Relaxed structures from a DFT study of these cases:
- the reaction Ga(acnac)2* + Hacnac(g) → Ga(acnac)3* + H* (on O) (acnac = 4-iminopent-2-en-2-olate) at a top Ga atom (originally bonded to 3 O) on bare β-Ga2O3(010)
- a top Ga atom (originally bonded to 3 O) carrying 3 acnac (the surface has 3 H on its O atoms; acnac = 4-iminopent-2-en-2-olate) on bare β-Ga2O3(010)
- the etch reaction 1/2 Ga2O3(s) + 3 Hacnac(g) → Ga(acnac)3(g) + 1.5 H2O(g) (acnac = 4-iminopent-2-en-2-olate) of bulk Ga2O3 (C2/m)
- a top Ga atom (originally bonded to 3 O) carrying 2 acnac (the surface has 2 H on its O atoms; acnac = 4-iminopent-2-en-2-olate) on bare β-Ga2O3(010)
- the reaction Ga(acnac)3* + 3 H* (on O) → Ga vacancy holding 3 H + Ga(acnac)3(g) (acnac = 4-iminopent-2-en-2-olate) at a top Ga atom (originally bonded to 3 O) on bare β-Ga2O3(010)
- the reaction Ga* + 3 Hacnac(g) → Ga vacancy holding 3 H + Ga(acnac)3(g) (acnac = 4-iminopent-2-en-2-olate) at a top Ga atom (originally bonded to 3 O) on bare β-Ga2O3(010)

They can include metastable forms and reference structures, such as a clean host or a free molecule. Learned potentials proposed many of the starting structures, and made any amorphous part.

A slab (C15Ga48H27N3O75), relaxed in r2SCAN+rVV10 with the first 40 atoms held:
168
Lattice="11.595 0 0 -2.9132 11.8541 0 0 0 27.5" pbc="T T F"
O 1.456 0.069 6.014
O 7.253 0.069 6.014
O 1.499 3.641 6.036
O 7.296 3.641 6.036
O 4.134 3.983 6
O 9.931 3.983 6
O -1.263 7.878 6
O 4.535 7.878 6
O 1.372 8.219 6.035
O 7.17 8.219 6.035
O 1.416 11.791 6.014
O 7.213 11.791 6.014
Ga 1.415 1.8 6.404
Ga 7.213 1.8 6.404
Ga -0.049 4.481 6.366
Ga 5.748 4.481 6.366
Ga 2.92 7.38 6.366
Ga 8.718 7.38 6.366
Ga 1.456 10.06 6.404
Ga 7.253 10.06 6.404
Ga 4.34 0.983 7.488
Ga 10.137 0.983 7.488
Ga 3.006 4.064 7.471
Ga 8.803 4.064 7.471
Ga -0.135 7.796 7.471
Ga 5.663 7.796 7.471
Ga -1.469 10.877 7.488
Ga 4.329 10.877 7.488
O 0.099 5.854 7.574
O 5.896 5.854 7.574
O 2.772 6.006 7.574
O 8.57 6.006 7.574
O 0.068 2.008 7.723
O 5.866 2.008 7.723
O 2.818 2.07 7.684
O 8.616 2.07 7.684
O 0.053 9.79 7.684
O 5.85 9.79 7.684
O 2.803 9.852 7.722
O 8.6 9.852 7.722
O 4.186 4.074 9.046
O 4.457 7.79 9.022
O 1.511 0.012 9.098
O 4.323 0.021 9.112
O 7.326 0.016 9.071
O 10.112 0.009 9.136
O 1.535 3.882 9.124
O 7.351 3.885 9.136
O 9.947 4.102 9.072
O -1.308 7.743 9.074
O 1.307 7.979 9.108
Ga 7.142 1.905 9.242
Ga -0.015 4.929 9.176
Ga 5.799 4.929 9.178
Ga 2.837 6.947 9.174
Ga 8.668 6.915 9.231
O 7.129 7.973 9.156
Ga 1.312 1.901 9.257
Ga 7.405 9.947 9.273
Ga 1.539 9.955 9.27
Ga 2.985 4.042 10.515
Ga 5.584 7.857 10.507
Ga 4.314 1.117 10.572
O 2.764 2.102 10.645
Ga 8.753 4.023 10.552
Ga -0.115 7.866 10.576
O 5.977 9.729 10.623
O 0.111 9.774 10.581
O 2.903 9.93 10.646
Ga 4.548 10.843 10.551
Ga 10.115 0.986 10.702
O 5.945 1.91 10.719
O 8.557 2.012 10.683
O -0.001 5.93 10.688
O 2.836 5.943 10.685
O 5.848 5.976 10.664
O 8.665 10.001 10.738
Ga -1.317 10.9 10.65
O 0.147 1.822 10.775
O 8.561 5.966 10.804
O 10.034 3.916 12.01
O 4.239 4.011 12.028
O 7.3 3.838 12.101
O 1.476 3.892 12.094
O 1.284 7.85 12.111
O -1.434 7.892 12.144
O 4.437 7.9 12.091
O 4.256 0.127 12.18
Ga -0.046 4.904 12.207
Ga 5.801 4.958 12.23
O 4.212 11.647 12.229
Ga 2.861 6.928 12.278
Ga 2.575 10.631 12.311
O -1.251 11.827 12.289
O 7.068 11.787 12.281
Ga 7.024 1.804 12.351
Ga 1.202 1.895 12.405
Ga 8.598 6.901 12.439
Ga 7.883 10.051 12.43
O 7.276 8.244 12.582
Ga 8.721 3.958 13.338
Ga 2.909 4.171 13.333
H 5.131 10.363 13.288
Ga -0.046 7.78 13.37
Ga 5.641 7.819 13.53
Ga 4.178 1.329 13.606
O 6.09 6.051 13.609
O 5.796 2.015 13.739
O 8.548 2.157 13.709
Ga 10.09 1.053 13.786
O -0.007 2.011 13.771
O 2.725 2.398 13.769
O -0.192 5.939 13.804
O 2.841 5.892 13.79
Ga -1.045 10.686 13.77
O 8.92 5.701 13.856
O 2.569 9.708 13.884
H -1.217 5.826 13.991
O 5.342 9.751 14.025
O 8.825 10.242 13.985
H 1.609 9.559 14.165
O 0.033 9.294 14.339
O 0.365 11.836 14.769
H 7.329 0.426 15.255
O 4.647 7.814 15.317
N 9.741 0.126 15.442
Ga 3.918 9.747 15.354
H 6.518 11.01 15.411
H 5.455 5.211 15.497
N 3.605 11.762 15.601
H 10.993 2.296 16.029
H 7.113 2.327 16.137
C 0.414 11.849 16.105
C 5.758 0.673 16.307
C 4.503 6.937 16.275
H 1.273 0.449 16.387
H 5.428 2.78 16.448
C 5.507 5.846 16.384
H 6.515 6.267 16.363
N 2.494 9.086 16.518
H -1.266 10.586 16.463
C 9.709 0.672 16.634
H 9.397 2.781 16.615
H 1.651 9.649 16.566
C 6.208 2.054 16.677
O 5.36 9.999 16.727
C 4.445 0.281 16.823
C 10.221 2.077 16.772
C -0.904 11.58 16.752
C 3.459 6.998 17.172
C 2.42 7.953 17.166
H 5.357 5.273 17.297
H 0.597 6.888 17.35
C 9.16 0.047 17.785
H 6.388 2.086 17.757
H 10.607 2.251 17.775
C 5.498 10.733 17.772
H -0.849 11.627 17.839
H 4.289 0.474 17.879
H 3.371 6.182 17.876
C 1.165 7.629 17.92
H 0.539 8.51 18.058
H 9.242 0.585 18.721
H 3.705 10.344 18.836
H 1.395 7.189 18.891
C 4.784 10.278 19.012
H 5.004 9.223 19.19
H 5.041 10.868 19.89

A slab (C15Ga48H27N3O75), relaxed in r2SCAN+rVV10 with the first 40 atoms held:
168
Lattice="11.595 0 0 -2.9132 11.8541 0 0 0 27.5" pbc="T T F"
O 1.456 0.069 6.014
O 7.253 0.069 6.014
O 1.499 3.641 6.036
O 7.296 3.641 6.036
O 4.134 3.983 6
O 9.931 3.983 6
O -1.263 7.878 6
O 4.535 7.878 6
O 1.372 8.219 6.035
O 7.17 8.219 6.035
O 1.416 11.791 6.014
O 7.213 11.791 6.014
Ga 1.415 1.8 6.404
Ga 7.213 1.8 6.404
Ga -0.049 4.481 6.366
Ga 5.748 4.481 6.366
Ga 2.92 7.38 6.366
Ga 8.718 7.38 6.366
Ga 1.456 10.06 6.404
Ga 7.253 10.06 6.404
Ga 4.34 0.983 7.488
Ga 10.137 0.983 7.488
Ga 3.006 4.064 7.471
Ga 8.803 4.064 7.471
Ga -0.135 7.796 7.471
Ga 5.663 7.796 7.471
Ga -1.469 10.877 7.488
Ga 4.329 10.877 7.488
O 0.099 5.854 7.574
O 5.896 5.854 7.574
O 2.772 6.006 7.574
O 8.57 6.006 7.574
O 0.068 2.008 7.723
O 5.866 2.008 7.723
O 2.818 2.07 7.684
O 8.616 2.07 7.684
O 0.053 9.79 7.684
O 5.85 9.79 7.684
O 2.803 9.852 7.722
O 8.6 9.852 7.722
O 4.318 0.03 9.121
O 7.32 0.02 9.066
O 10.089 0.002 9.123
O 1.515 3.868 9.125
O 7.371 3.899 9.102
O 4.163 4.058 9.05
O 9.971 4.095 9.061
O -1.269 7.761 9.094
O 4.517 7.778 9.072
O 1.349 7.995 9.127
O -1.433 11.843 9.092
Ga 7.141 1.917 9.228
Ga 5.787 4.894 9.16
Ga -0.012 4.959 9.202
Ga 8.695 6.949 9.203
Ga 2.885 6.96 9.176
O 7.129 7.98 9.163
Ga 1.301 1.886 9.251
Ga 7.388 9.944 9.255
Ga 1.526 9.976 9.283
Ga 2.932 4.025 10.516
Ga 8.775 4.046 10.532
Ga 4.317 1.111 10.6
Ga 5.67 7.784 10.582
Ga -0.015 7.873 10.596
O 0.055 9.778 10.568
Ga -1.461 10.829 10.608
Ga 4.496 10.883 10.569
Ga 10.106 1.002 10.675
O 2.726 2.039 10.676
O 5.917 1.984 10.674
O 8.554 2.033 10.657
O 2.802 5.925 10.658
O 5.88 5.891 10.675
O -0.02 5.952 10.728
O 5.935 9.76 10.704
O 2.874 9.953 10.682
O 0.167 1.757 10.774
O 8.659 6.002 10.765
O 8.505 9.972 10.796
O 1.503 3.862 12.048
O 7.352 3.854 12.046
O 10.041 3.944 11.997
O 4.195 3.972 12.002
O 4.423 7.762 12.087
O 1.287 7.858 12.15
O 4.255 0.161 12.224
Ga 5.778 4.815 12.18
O 4.166 11.768 12.181
O 9.929 0.022 12.267
Ga 7.047 1.86 12.295
Ga -0.013 4.894 12.275
Ga 2.826 6.861 12.272
Ga 8.676 6.979 12.348
O 7.107 8.016 12.28
O -1.426 8.125 12.312
Ga 7.167 9.984 12.315
O -1.341 11.582 12.328
Ga 1.305 1.793 12.364
Ga 2.591 10.683 12.354
Ga 8.772 4.034 13.326
Ga 2.877 4.094 13.337
Ga -1.284 9.982 13.275
Ga 0.055 7.586 13.524
Ga 5.58 7.793 13.533
Ga 10.145 1.175 13.718
Ga 4.312 1.336 13.684
O 0.079 2.058 13.684
O 5.837 2.241 13.656
O 8.61 2.24 13.735
O 2.761 2.303 13.748
O 6.007 5.922 13.672
O -0.138 5.84 13.81
O 2.915 5.821 13.783
O 8.499 5.785 13.777
O 8.512 9.865 13.796
H 7.023 5.853 13.864
O 5.665 9.639 13.851
O 2.751 9.7 13.88
H 1.863 9.626 14.297
O -0.057 9.209 14.367
H 8.271 10.47 14.514
H 7.8 0.558 14.935
O 4.016 0.019 14.993
Ga 4.293 9.904 15.168
N 10.061 0.104 15.338
O 4.625 7.789 15.28
H 6.622 11.08 15.344
N 7.036 0.081 15.41
H 4.774 5.038 15.435
H 0.016 2.079 15.9
H 8.056 2.345 16.045
C 6.474 0.902 16.249
H 6.432 3.023 16.215
C 4.3 6.953 16.228
C 4.065 0.299 16.267
C 4.999 5.638 16.315
H 6.081 5.789 16.317
H 2.048 0.888 16.486
C 10.25 0.556 16.572
C 7.103 2.229 16.552
N 2.945 9.541 16.561
O 5.802 9.967 16.589
C 10.95 1.868 16.745
H 10.207 2.671 16.786
H 2.365 10.346 16.781
H -0.561 11.043 16.808
C 5.215 0.664 16.921
C 2.746 0.198 16.966
H 4.702 5.109 17.219
C 3.351 7.264 17.176
C 2.648 8.484 17.264
H 7.23 2.329 17.633
H -0.095 1.892 17.686
H 0.593 8.189 17.694
C 6.059 10.593 17.67
C 6.856 11.74 17.712
H 5.112 1.065 17.924
H 3.1 6.495 17.892
H 2.808 0.409 18.033
C 1.484 8.556 18.211
H 1.291 9.583 18.525
H 9.982 0.328 18.677
C 5.459 10.052 18.937
H 4.387 10.273 18.932
H 5.556 8.966 18.952
H 1.642 7.93 19.088
H 5.904 10.486 19.831

A slab (C15Ga48H27N3O75), relaxed in r2SCAN+rVV10 with the first 40 atoms held:
168
Lattice="11.595 0 0 -2.9132 11.8541 0 0 0 27.5" pbc="T T F"
O 1.456 0.069 6.014
O 7.253 0.069 6.014
O 1.499 3.641 6.036
O 7.296 3.641 6.036
O 4.134 3.983 6
O 9.931 3.983 6
O -1.263 7.878 6
O 4.535 7.878 6
O 1.372 8.219 6.035
O 7.17 8.219 6.035
O 1.416 11.791 6.014
O 7.213 11.791 6.014
Ga 1.415 1.8 6.404
Ga 7.213 1.8 6.404
Ga -0.049 4.481 6.366
Ga 5.748 4.481 6.366
Ga 2.92 7.38 6.366
Ga 8.718 7.38 6.366
Ga 1.456 10.06 6.404
Ga 7.253 10.06 6.404
Ga 4.34 0.983 7.488
Ga 10.137 0.983 7.488
Ga 3.006 4.064 7.471
Ga 8.803 4.064 7.471
Ga -0.135 7.796 7.471
Ga 5.663 7.796 7.471
Ga -1.469 10.877 7.488
Ga 4.329 10.877 7.488
O 0.099 5.854 7.574
O 5.896 5.854 7.574
O 2.772 6.006 7.574
O 8.57 6.006 7.574
O 0.068 2.008 7.723
O 5.866 2.008 7.723
O 2.818 2.07 7.684
O 8.616 2.07 7.684
O 0.053 9.79 7.684
O 5.85 9.79 7.684
O 2.803 9.852 7.722
O 8.6 9.852 7.722
O 4.173 4.07 9.042
O 9.995 4.097 9.042
O 4.306 0.002 9.098
O 10.092 0.021 9.118
O 1.546 3.863 9.116
O 7.376 3.889 9.091
O -1.318 7.795 9.062
O 4.495 7.776 9.072
O 1.307 7.982 9.133
O 7.099 8.001 9.149
O -1.405 11.821 9.115
O 4.37 11.827 9.127
Ga 1.326 1.875 9.245
Ga 7.143 1.876 9.209
Ga 0.019 4.936 9.196
Ga 5.802 4.893 9.156
Ga 2.87 6.949 9.193
Ga 8.645 6.963 9.184
Ga 1.566 9.956 9.218
Ga 7.348 9.97 9.274
Ga 2.97 3.999 10.515
Ga 8.799 4.059 10.501
Ga -0.145 7.839 10.549
Ga 4.338 1.043 10.599
O 8.582 2.087 10.623
Ga 5.65 7.837 10.592
Ga 10.114 1.007 10.672
O 0.16 1.817 10.739
O 2.766 2.031 10.655
O 5.896 1.996 10.654
O 0.036 5.945 10.716
O 2.788 5.909 10.683
O 5.861 5.915 10.653
O 8.614 5.975 10.714
O 0.13 9.788 10.704
O 5.898 9.804 10.731
O 2.823 9.901 10.665
Ga -1.463 10.835 10.654
O 8.515 9.98 10.776
Ga 4.382 10.919 10.764
O 4.247 3.938 12.015
O 10.041 3.996 11.999
Ga 7.152 1.866 12.148
O 7.325 3.839 12.079
O 1.521 3.854 12.061
O 4.394 7.739 12.093
O -1.406 7.949 12.11
Ga 5.786 4.877 12.16
O 1.362 7.986 12.184
O 7.053 7.988 12.213
Ga 1.723 9.944 12.152
O 1.372 11.842 12.157
O 7.238 0.066 12.253
O 10.022 0.082 12.271
Ga 0.007 4.912 12.291
Ga 2.836 6.809 12.312
Ga 8.623 6.977 12.292
O -1.35 11.708 12.325
Ga 1.244 1.833 12.35
Ga 7.168 10.016 12.379
Ga 2.92 4.024 13.334
Ga 8.778 4.064 13.334
Ga -0.07 7.682 13.434
Ga 5.573 7.812 13.521
Ga -1.558 10.249 13.457
Ga 4.232 1.083 13.607
Ga 10.141 1.205 13.749
O 5.789 2.121 13.664
O 0.053 2.153 13.694
O 2.806 2.219 13.701
O 6.006 5.931 13.686
O 8.597 2.304 13.819
O 2.929 5.749 13.796
O 8.501 5.817 13.755
O -0.046 5.939 13.785
O 5.617 9.658 13.781
O 2.669 9.828 13.801
O 8.386 9.816 13.79
H 7.024 5.875 13.87
O -0.079 9.408 14.065
H 6.357 1.774 14.366
H 1.92 9.79 14.419
Ga 4.24 9.985 15.023
O 4.106 0.007 15.11
H 7.967 0.527 15.245
O 4.525 7.815 15.198
H 6.823 11.01 15.223
N 10.05 0.122 15.33
N 7.063 0.154 15.535
H 4.748 5.091 15.479
H -0.157 2.174 15.958
H 2.156 1.359 16.244
H 8.107 2.383 16.214
C 4.252 7.03 16.197
C 4.078 0.499 16.323
C 4.972 5.728 16.332
H 6.052 5.898 16.321
C 6.538 0.936 16.441
N 2.904 9.631 16.46
O 5.742 9.908 16.509
C 10.269 0.476 16.581
H 2.345 10.442 16.697
C 10.906 1.811 16.84
C 2.712 0.68 16.898
C 7.329 2.123 16.93
H -0.731 11.576 16.873
C 5.217 0.839 17.007
H 10.146 2.547 17.115
H 6.681 2.985 17.091
C 3.333 7.38 17.162
C 2.647 8.609 17.23
H 4.689 5.234 17.26
C 6.16 10.407 17.6
H -0.004 1.74 17.685
C 6.979 11.538 17.684
H 2.725 1.066 17.916
H 7.799 1.867 17.884
H 3.112 6.648 17.925
H 0.667 8.207 17.897
H 5.081 1.334 17.961
C 1.555 8.735 18.255
H 1.287 9.778 18.429
H 10.192 0.024 18.667
H 5.898 8.649 18.778
C 5.72 9.722 18.869
H 4.639 9.851 18.981
H 1.847 8.276 19.2
H 6.22 10.109 19.755

A slab (C15Ga48H27N3O75), relaxed in r2SCAN+rVV10 with the first 40 atoms held:
168
Lattice="11.595 0 0 -2.9132 11.8541 0 0 0 27.5" pbc="T T F"
O 1.456 0.069 6.014
O 7.253 0.069 6.014
O 1.499 3.641 6.036
O 7.296 3.641 6.036
O 4.134 3.983 6
O 9.931 3.983 6
O -1.263 7.878 6
O 4.535 7.878 6
O 1.372 8.219 6.035
O 7.17 8.219 6.035
O 1.416 11.791 6.014
O 7.213 11.791 6.014
Ga 1.415 1.8 6.404
Ga 7.213 1.8 6.404
Ga -0.049 4.481 6.366
Ga 5.748 4.481 6.366
Ga 2.92 7.38 6.366
Ga 8.718 7.38 6.366
Ga 1.456 10.06 6.404
Ga 7.253 10.06 6.404
Ga 4.34 0.983 7.488
Ga 10.137 0.983 7.488
Ga 3.006 4.064 7.471
Ga 8.803 4.064 7.471
Ga -0.135 7.796 7.471
Ga 5.663 7.796 7.471
Ga -1.469 10.877 7.488
Ga 4.329 10.877 7.488
O 0.099 5.854 7.574
O 5.896 5.854 7.574
O 2.772 6.006 7.574
O 8.57 6.006 7.574
O 0.068 2.008 7.723
O 5.866 2.008 7.723
O 2.818 2.07 7.684
O 8.616 2.07 7.684
O 0.053 9.79 7.684
O 5.85 9.79 7.684
O 2.803 9.852 7.722
O 8.6 9.852 7.722
O 4.189 4.078 9.046
O 4.284 0.018 9.118
O 1.574 3.886 9.099
O 7.342 3.875 9.137
O 9.976 4.094 9.052
O -1.338 7.767 9.058
O 4.508 7.795 9.079
O 1.294 7.982 9.131
O -1.42 11.847 9.098
O 4.345 11.82 9.132
O 7.198 11.848 9.072
Ga 1.346 1.901 9.231
Ga 0.014 4.904 9.169
Ga 5.802 4.93 9.179
Ga 8.647 6.896 9.223
Ga 2.878 6.975 9.172
O 7.134 7.982 9.161
Ga 1.539 9.962 9.194
Ga 7.125 1.875 9.283
Ga 7.332 9.951 9.267
Ga 2.99 4.044 10.517
Ga 8.787 3.983 10.533
Ga -0.189 7.785 10.545
Ga 10.126 1.029 10.557
O 2.774 2.075 10.649
O 8.598 2.069 10.579
Ga 5.715 7.88 10.614
O 0.057 9.778 10.619
O 5.896 9.813 10.626
Ga -1.476 10.886 10.645
Ga 4.308 1.026 10.658
O 0.138 1.919 10.703
O 0.034 5.9 10.683
O 2.849 5.967 10.686
O 5.883 5.963 10.665
O 2.706 9.966 10.729
Ga 4.347 10.806 10.678
O 5.933 1.845 10.797
O 8.651 5.903 10.77
O 8.533 10.007 10.775
O 4.209 4.018 12.019
O 9.999 3.833 12.115
O 1.498 3.913 12.061
O -1.287 7.854 12.141
O 4.529 7.971 12.14
Ga 1.343 9.969 12.066
O 1.609 0.031 12.188
O 4.283 0.003 12.243
O 10.042 0.148 12.196
O 7.22 3.787 12.16
Ga 5.769 4.969 12.218
Ga 3.017 6.98 12.222
O 1.474 8.005 12.15
Ga 1.296 1.934 12.297
Ga -0.074 4.905 12.256
O 7.231 8.055 12.255
O 4.368 11.825 12.266
Ga 8.713 6.933 12.366
Ga 6.847 1.86 12.52
Ga 7.575 10.039 12.455
H 4.972 11.361 12.882
Ga 10.098 1.597 13.314
Ga 2.902 4.147 13.342
Ga 8.616 4.125 13.394
Ga 0.121 7.681 13.467
Ga 5.758 7.835 13.633
O 0.239 9.631 13.605
O 5.967 9.902 13.577
Ga 4.086 1.108 13.742
O 2.752 2.374 13.707
O -0.038 5.903 13.723
O 2.86 5.927 13.737
O 5.75 5.964 13.672
Ga -1.203 10.805 13.711
O 0.136 2.001 13.776
O 8.516 2.298 13.845
O 8.645 5.844 13.847
O 5.695 1.832 13.949
O 8.77 10.102 13.893
H 6.269 10.161 14.459
O 2.782 0.097 14.862
O 4.096 8.227 14.973
H 2.237 0.865 15.107
H 5.038 5.418 15.069
H 7.644 7.061 15.192
N 6.88 7.736 15.273
H 2.789 10.435 15.329
N 1.201 7.742 15.415
H 1.409 8.734 15.356
Ga 2.84 6.557 15.594
H -0.161 3.205 15.652
O 1.649 4.998 15.944
N 4.44 5.519 15.917
C 4.365 9.118 15.912
H -1.429 8.894 16.011
C 3.277 10.094 16.246
H 6.133 3.507 16.338
C 0.194 7.533 16.318
C 0.471 5.068 16.396
C 6.658 8.285 16.418
C -0.231 3.766 16.592
H 7.043 4.991 16.56
C 5.546 9.173 16.606
C -0.18 6.279 16.74
C -0.614 8.727 16.729
H -0.008 9.634 16.743
H 3.669 10.963 16.773
H 10.324 3.89 16.89
H 2.534 9.612 16.887
C 6.253 4.371 16.998
C 4.98 5.171 17.052
H 0.299 3.176 17.345
H -1.092 6.197 17.317
H 8.384 7.384 17.319
H 5.604 9.874 17.429
O 2.842 7.129 17.5
C 7.538 8.01 17.598
H -1.067 8.575 17.708
H 6.573 4.039 17.985
H 7.908 8.946 18.023
C 4.45 5.565 18.303
H 6.955 7.506 18.373
C 3.47 6.537 18.454
H 4.909 5.17 19.199
C 3.095 7.016 19.827
H 3.31 8.085 19.902
H 2.018 6.897 19.967
H 3.625 6.485 20.615

A slab (C15Ga48H27N3O75), relaxed in r2SCAN+rVV10 with the first 40 atoms held:
168
Lattice="11.595 0 0 -2.9132 11.8541 0 0 0 27.5" pbc="T T F"
O 1.456 0.069 6.014
O 7.253 0.069 6.014
O 1.499 3.641 6.036
O 7.296 3.641 6.036
O 4.134 3.983 6
O 9.931 3.983 6
O -1.263 7.878 6
O 4.535 7.878 6
O 1.372 8.219 6.035
O 7.17 8.219 6.035
O 1.416 11.791 6.014
O 7.213 11.791 6.014
Ga 1.415 1.8 6.404
Ga 7.213 1.8 6.404
Ga -0.049 4.481 6.366
Ga 5.748 4.481 6.366
Ga 2.92 7.38 6.366
Ga 8.718 7.38 6.366
Ga 1.456 10.06 6.404
Ga 7.253 10.06 6.404
Ga 4.34 0.983 7.488
Ga 10.137 0.983 7.488
Ga 3.006 4.064 7.471
Ga 8.803 4.064 7.471
Ga -0.135 7.796 7.471
Ga 5.663 7.796 7.471
Ga -1.469 10.877 7.488
Ga 4.329 10.877 7.488
O 0.099 5.854 7.574
O 5.896 5.854 7.574
O 2.772 6.006 7.574
O 8.57 6.006 7.574
O 0.068 2.008 7.723
O 5.866 2.008 7.723
O 2.818 2.07 7.684
O 8.616 2.07 7.684
O 0.053 9.79 7.684
O 5.85 9.79 7.684
O 2.803 9.852 7.722
O 8.6 9.852 7.722
O 4.194 4.078 9.036
O 4.283 0.019 9.119
O 1.574 3.886 9.095
O 7.346 3.874 9.135
O 9.978 4.095 9.053
O -1.338 7.766 9.056
O 4.508 7.792 9.077
O 1.295 7.982 9.134
O -1.421 11.845 9.1
O 4.346 11.82 9.13
O 7.199 11.85 9.075
Ga 1.344 1.897 9.231
Ga 0.013 4.907 9.171
Ga 5.808 4.927 9.175
Ga 8.647 6.894 9.225
Ga 2.878 6.973 9.177
O 7.137 7.983 9.162
Ga 1.539 9.962 9.197
Ga 7.128 1.875 9.281
Ga 7.332 9.952 9.268
Ga 2.991 4.044 10.494
Ga 8.794 3.983 10.537
Ga -0.193 7.789 10.544
Ga 10.125 1.028 10.564
O 8.601 2.07 10.581
Ga 5.716 7.879 10.61
O 0.058 9.78 10.622
O 5.896 9.813 10.624
Ga -1.477 10.884 10.65
Ga 4.31 1.025 10.66
O 0.137 1.92 10.703
O 2.774 2.076 10.652
O 0.04 5.903 10.685
O 2.851 5.964 10.694
O 5.895 5.963 10.657
O 2.705 9.969 10.733
Ga 4.346 10.806 10.676
O 5.936 1.843 10.794
O 8.655 5.903 10.774
O 8.528 10.011 10.781
O 4.238 4.004 11.979
O 10.013 3.837 12.121
O 1.499 3.907 12.055
O -1.299 7.865 12.13
O 4.528 7.954 12.122
Ga 1.345 9.969 12.076
O 1.608 0.035 12.191
O 4.28 0.005 12.247
O 10.053 0.161 12.208
O 7.235 3.784 12.156
Ga 5.791 4.971 12.207
Ga 3.009 6.983 12.238
O 1.473 8.007 12.157
Ga 1.287 1.935 12.296
Ga -0.066 4.92 12.266
O 7.219 8.05 12.271
O 4.376 11.828 12.261
Ga 8.707 6.937 12.373
Ga 6.855 1.859 12.513
Ga 7.562 10.037 12.459
H 4.982 11.354 12.872
Ga 10.115 1.609 13.33
Ga 2.942 4.136 13.281
Ga 8.625 4.13 13.397
Ga 0.107 7.713 13.465
O 5.938 9.919 13.547
Ga 5.726 7.817 13.639
O 0.226 9.627 13.602
O 2.769 2.396 13.748
O -0.056 5.935 13.723
O 2.825 5.896 13.741
O 5.728 5.945 13.674
Ga -1.212 10.799 13.712
Ga 4.091 1.103 13.751
O 0.156 2.008 13.796
O 5.701 1.83 13.94
O 8.53 2.307 13.856
O 8.629 5.848 13.852
O 8.759 10.102 13.896
H 6.21 10.189 14.435
O 2.77 0.102 14.854
O 4.016 8.176 14.85
H 3.205 10.849 14.996
H 2.218 0.87 15.078
H 5.025 5.374 15.072
H 7.607 7.242 15.316
N 6.772 7.825 15.322
O 1.127 7.598 15.399
Ga 2.769 6.421 15.614
C 4.181 9.141 15.729
H 2.11 9.65 15.687
H -1.44 8.819 15.768
C 3.073 10.137 15.824
H 1.795 3.937 15.873
N 4.436 5.482 15.925
N 1.55 4.901 16.087
H 7.056 5.166 16.334
C 0.157 7.478 16.294
H -0.065 2.928 16.378
H 10.105 3.984 16.37
C 6.486 8.471 16.409
C -0.652 8.718 16.529
C 5.312 9.279 16.505
H -0.023 9.606 16.468
H 6.279 3.625 16.633
C 0.352 5.028 16.574
C -0.505 3.824 16.815
H 3.097 10.702 16.755
C -0.201 6.303 16.889
C 6.396 4.637 17.03
C 5.064 5.334 17.06
H 5.287 10.024 17.291
O 2.816 7.21 17.401
H 8.202 7.697 17.44
H -1.081 6.315 17.52
H -1.145 8.677 17.498
C 7.407 8.426 17.591
H 7.86 9.409 17.742
H -0.658 3.677 17.888
H 6.863 4.592 18.012
C 4.569 5.85 18.281
C 3.546 6.785 18.371
H 6.849 8.174 18.495
H 5.112 5.617 19.187
H 3.445 8.522 19.585
C 3.255 7.45 19.684
H 2.195 7.337 19.92
H 3.857 7.05 20.498
